Relaxed structures from a DFT study of the aqueous cleavage of the Si-Si bond of Si(SiH3)(OH)2-SiH3 (a cluster model of silicon) by HF2⁻; 3 further explicit waters

They can include metastable forms and fragments. Learned potentials proposed many of the starting structures.

The reactants' complex (2 F, 15 H, 5 O and 3 Si atoms, charge -1, singlet), relaxed in B3LYP-D4 in a continuum of water:
25
pbc="F F F"
O 1.055 0.228 0.612
Si 0.198 -1.194 0.64
O -0.396 -1.585 -0.85
Si -1.552 -0.81 2.172
Si 1.602 -2.987 1.238
F 2.757 0.567 -1.274
F 1.598 1.617 -2.947
O -0.821 2.389 -1.961
O -2.228 0.078 -1.862
O -0.273 2.616 0.75
H 1.759 0.342 -0.095
H -1.097 -0.987 -1.238
H -2.276 -2.08 2.451
H -2.532 0.168 1.623
H -1.036 -0.28 3.463
H 2.718 -3.138 0.264
H 2.192 -2.754 2.585
H 0.846 -4.268 1.282
H 2.16 1.114 -2.155
H -0.631 2.563 -1.009
H 0.048 2.133 -2.343
H -2.941 0.211 -1.219
H -1.752 0.952 -1.905
H 0.261 1.785 0.771
H 0.342 3.32 1.007

The products' complex (2 F, 15 H, 5 O and 3 Si atoms, charge -1, singlet), relaxed in B3LYP-D4 in a continuum of water:
25
pbc="F F F"
O 1.125 0.529 -0.492
Si 0.275 1.611 0.359
O -1.145 1.089 0.955
Si 1.568 2.46 2.111
Si 1.914 -1.896 1.615
F -0.071 2.852 -0.658
F 0.159 -0.939 -2.26
O -2.869 -0.213 -0.562
O -1.787 0.65 -2.969
O -1.336 -2.5 -0.812
H 0.726 -0.075 -1.211
H -1.816 0.596 0.389
H 2.944 2.772 1.642
H 1.654 1.467 3.212
H 0.957 3.705 2.646
H 1.942 -2.444 0.239
H 2.906 -0.803 1.75
H 2.268 -2.979 2.57
H -1.457 1.557 -2.892
H -1.702 -3.2 -1.372
H -2.631 0.17 -1.44
H -1.002 0.07 -2.765
H 0.56 -1.395 1.944
H -2.453 -1.109 -0.592
H -0.728 -1.977 -1.405

An intermediate (2 F, 15 H, 5 O and 3 Si atoms, charge -1, singlet), relaxed in B3LYP-D4 in a continuum of water:
25
pbc="F F F"
O 2.103 -0.128 -0.241
Si 0.447 -0.932 -0.425
O 0.353 -0.916 1.27
Si 1.301 -2.832 -1.531
Si -0.371 0.903 -1.659
F -1.164 -1.756 -0.482
F 2.52 1.976 0.786
O 0.308 1.59 2.423
O -3.239 -0.449 0.843
O -2.215 2.085 1.476
H 2.665 -0.186 -1.029
H -2.164 2.665 0.702
H 0.531 -3.125 -2.773
H 2.737 -2.724 -1.923
H 1.178 -4.032 -0.654
H -0.099 2.201 -0.977
H -1.827 0.862 -1.971
H 0.349 0.963 -2.966
H 0.324 0.655 2.109
H -2.545 -0.929 0.35
H 1.058 1.983 1.933
H -0.455 -1.338 1.599
H -2.848 0.434 1.033
H -1.279 1.991 1.787
H 2.331 1.039 0.322

An intermediate (2 F, 15 H, 5 O and 3 Si atoms, charge -1, singlet), relaxed in B3LYP-D4 in a continuum of water:
25
pbc="F F F"
O 0.87 -0.305 -0.665
Si 0.589 -1.68 0.186
O 0.074 -1.438 1.705
Si -0.885 -3.153 -0.874
Si -1.825 0.644 -2.259
F 2.074 -2.351 0.253
F 1.136 0.298 3.264
O -1.272 2.181 0.733
O 2.679 1.667 -0.082
O 1.074 2.236 1.931
H 0.049 0.142 -1.066
H 0.174 2.23 1.475
H -2.254 -2.579 -0.867
H -0.459 -3.38 -2.278
H -0.904 -4.457 -0.159
H -1.977 1.797 -3.239
H -3.294 0.449 -1.916
H -1.689 -0.487 -3.267
H -1.253 1.647 -0.105
H 2.129 0.898 -0.367
H -1.925 1.731 1.292
H 0.5 -0.77 2.321
H 3.53 1.288 0.186
H 1.748 2.088 1.197
H 1.111 1.303 2.6
